Relaxed structures: Fm-3m Cu(100) on Fm-3m SrPo(100)

4 cells of Cu(100) on 1 of SrPo(100), with [01-1] along [011]; the film is strained by −4.5% and −4.5% in the plane and +5.3% along its normal. The learned potential PET-MAD placed the film on the substrate, for up to three pairs of terminations. DFT then relaxed up to 6 Å on each side of the interface, with the rest of the substrate held and the rest of the film rigid, and the same atoms of each slab alone.

The interface (28 Cu, 6 Po and 6 Sr atoms), relaxed in r2SCAN+rVV10:
40
Lattice="4.8193 0 0 0 4.8193 0 0 0 44.8" pbc="T T F"
Po 4.81 0.007 7.006
Sr 2.401 2.418 7.127
Sr 4.818 0.007 10.418
Po 2.405 2.414 10.445
Po 0 0 13.816
Sr 2.41 2.41 13.816
Sr 0 0 17.224
Po 2.41 2.41 17.224
Sr 2.409 2.404 20.627
Po 4.819 4.814 20.6
Sr 4.811 4.811 23.953
Po 2.401 2.401 24.112
Cu 1.336 1.046 26.656
Cu 3.742 1.353 26.651
Cu 1.03 3.451 26.656
Cu 3.434 3.759 26.651
Cu 2.385 2.401 28.546
Cu 4.794 4.811 28.483
Cu 4.794 2.401 28.566
Cu 2.385 4.811 28.566
Cu 1.172 1.196 30.426
Cu 3.589 1.189 30.426
Cu 1.18 3.613 30.426
Cu 3.596 3.605 30.426
Cu 2.384 2.401 32.306
Cu 4.794 2.401 32.306
Cu 2.384 4.811 32.306
Cu 4.794 4.811 32.306
Cu 1.18 1.196 34.163
Cu 3.59 1.196 34.163
Cu 1.18 3.606 34.163
Cu 3.59 3.606 34.163
Cu 2.384 2.399 36.029
Cu 4.793 2.399 36.029
Cu 2.384 4.808 36.029
Cu 4.793 4.808 36.029
Cu 1.18 1.194 37.855
Cu 3.59 1.194 37.855
Cu 1.18 3.604 37.855
Cu 3.59 3.604 37.855

The slab of Fm-3m SrPo(100) alone (6 Po and 6 Sr atoms), relaxed in r2SCAN+rVV10:
12
Lattice="4.8193 0 0 0 4.8193 0 0 0 30.24" pbc="T T F"
Po 4.81 0.007 6.606
Sr 2.401 2.418 6.727
Sr 4.818 0.007 10.018
Po 2.405 2.414 10.045
Po 0 0 13.416
Sr 2.41 2.41 13.416
Sr 0 0 16.824
Po 2.41 2.41 16.824
Po 0.009 4.813 20.201
Sr 2.419 2.403 20.253
Sr 0.014 4.81 23.529
Po 2.423 2.4 23.699

The strained slab of Fm-3m Cu(100) alone (28 Cu atoms), relaxed in r2SCAN+rVV10:
28
Lattice="4.8193 0 0 0 4.8193 0 0 0 25.6" pbc="T T F"
Cu 1.207 1.168 7.228
Cu 3.616 1.226 7.227
Cu 1.149 3.578 7.227
Cu 3.559 3.635 7.228
Cu 2.383 2.4 9.069
Cu 4.792 2.403 9.063
Cu 2.383 4.81 9.064
Cu 4.792 4.813 9.068
Cu 1.179 1.195 10.95
Cu 3.588 1.198 10.95
Cu 1.177 3.605 10.95
Cu 3.587 3.608 10.95
Cu 2.382 2.402 12.837
Cu 4.792 2.402 12.837
Cu 2.382 4.811 12.837
Cu 4.792 4.811 12.837
Cu 1.178 1.197 14.694
Cu 3.588 1.197 14.694
Cu 1.178 3.607 14.694
Cu 3.588 3.607 14.694
Cu 2.382 2.4 16.56
Cu 4.792 2.4 16.56
Cu 2.382 4.809 16.56
Cu 4.792 4.809 16.56
Cu 1.178 1.195 18.386
Cu 3.588 1.195 18.386
Cu 1.178 3.604 18.386
Cu 3.588 3.604 18.386
